Relaxed point defects in Mg2InSbN4 (Pmn21)

Each is one defect in a periodic cell, named by the atoms that it adds and removes. Nearby atoms may have rearranged, and its site needn't be the most stable one. Unless it was free, the lattice is the bulk crystal's, which may come from another functional.

One interstitial K atom (In8KMg16N32Sb8), relaxed in r2SCAN with the lattice free:
65
Lattice="6.8551 -6.0007 -5.5719 6.8696 -5.9779 5.5651 -6.8731 -5.9985 5.5473" pbc="T T T"
Mg 5.171 -6.979 -2.806
N 3.53 -8.21 -2.364
N 5.059 -4.995 -2.154
N 6.879 -7.816 -1.993
N 1.628 -7.056 -0.271
Mg 1.781 -4.948 -0.304
In 3.475 -8.094 -0.131
Mg 1.734 -11.049 -0.02
Mg 5.16 -11.025 -0.032
Mg 12.039 -11.038 -0.032
Sb 6.865 -7.938 0.008
Mg 5.124 -5.046 -0.031
Mg 8.577 -10.908 0.16
N 0.02 -9.967 0.51
N 6.825 -9.869 0.545
N 0.047 -3.948 0.599
N 3.441 -10.082 0.729
N 10.367 -10.031 0.692
N 5.21 -7.021 0.659
N 3.401 -4.133 0.744
K 0.619 -6.279 1.792
Mg 1.727 -12.983 2.739
Mg 5.076 -13.024 2.687
In 0.02 -9.969 2.73
Sb 3.44 -10.02 2.743
In 6.821 -9.955 2.723
Sb 10.346 -9.99 2.679
Sb -3.39 -4.146 2.736
Mg -1.78 -7.103 2.838
Mg 5.116 -7.04 2.786
Sb 3.425 -4.047 2.77
In -0.007 -3.8 2.883
Mg 8.599 -13.057 2.955
N 6.748 -14.097 3.231
N 8.686 -10.95 3.2
N 3.4 -14.116 3.299
N 1.822 -11.002 3.393
N 5.056 -11.035 3.394
N -3.457 -8.137 3.356
N -1.729 -5.067 3.404
N 5.023 -5.06 3.436
N 3.502 -8.158 3.484
N 6.871 -7.936 3.519
N 0.012 -7.972 3.615
N 1.815 -4.923 3.592
Mg 1.895 -7.012 3.887
Sb 6.819 -14.133 5.22
In 3.443 -14 5.485
Mg 5.183 -11.052 5.5
Mg 1.726 -11.043 5.503
Sb 6.908 -8.002 5.526
In -3.457 -8.075 5.551
Sb -0.059 -8.079 5.629
In 3.578 -8.156 5.756
N 1.658 -7.048 6.046
N 5.322 -13.077 6.147
N -0.011 -10.017 6.089
N 1.636 -13.011 6.221
N -5.238 -7.038 6.203
N -1.661 -7.024 6.176
N 5.322 -7.011 6.24
N 3.461 -10.211 6.3
In -0.005 -10.173 8.249
Mg 1.727 -13.031 8.331
N 1.849 -11.052 9.006
